Relaxed structures from a DFT study of the gas-phase ligand exchange MoO2F2 + AlCl3 → MoO2ClF + AlCl2F

They can include metastable forms and fragments. Learned potentials proposed many of the starting structures.

A free molecule (2 F, 1 Mo and 2 O atoms, singlet), relaxed in ωB97X-D3(BJ):
5
pbc="F F F"
Mo 0.022 -0.008 0.002
F -0.843 0.97 1.3
F -1.074 -0.256 -1.457
O 1.41 0.771 -0.462
O 0.484 -1.477 0.617

A free molecule (1 Cl, 1 F, 1 Mo and 2 O atoms, singlet), relaxed in ωB97X-D3(BJ):
5
pbc="F F F"
Mo 0.058 -0.058 -0.052
Cl -1.048 1.313 1.339
F -0.983 -0.521 -1.498
O 1.449 0.684 -0.563
O 0.524 -1.417 0.774

The products' complex (1 Al, 3 Cl, 2 F, 1 Mo and 2 O atoms, singlet), relaxed in ωB97X-D3(BJ):
9
pbc="F F F"
Mo 0.066 -1.358 -0.08
F 0.452 -1.556 -1.846
F -0.781 0.624 -0.99
O 0.835 -0.044 0.757
O 0.799 -2.673 0.572
Al 0.118 1.58 0.138
Cl 1.635 2.696 -0.744
Cl -2.042 -1.639 0.546
Cl -1.081 2.37 1.646

The reactants' complex (1 Al, 3 Cl, 2 F, 1 Mo and 2 O atoms, singlet), relaxed in ωB97X-D3(BJ):
9
pbc="F F F"
Mo -0.341 -0.618 -1.145
F -2.04 -1.315 -1.085
F -0.569 -0.076 -2.87
O 0.37 0.837 -0.464
O 0.808 -1.783 -1.236
Al 0.523 0.909 1.348
Cl 2.491 0.593 1.94
Cl -0.609 2.46 2.147
Cl -0.632 -1.008 1.364

An intermediate (1 Al, 3 Cl, 2 F, 1 Mo and 2 O atoms, singlet), relaxed in ωB97X-D3(BJ):
9
pbc="F F F"
Mo 0.267 -0.206 -1.453
F -1.303 -0.699 -2.279
F -1.061 -0.284 0.221
O 1.285 -1.493 -1.639
O 0.845 0.985 -2.445
Al -0.329 0.265 1.729
Cl 1.459 0.803 0.484
Cl 0.103 -1.349 2.956
Cl -1.265 1.979 2.425
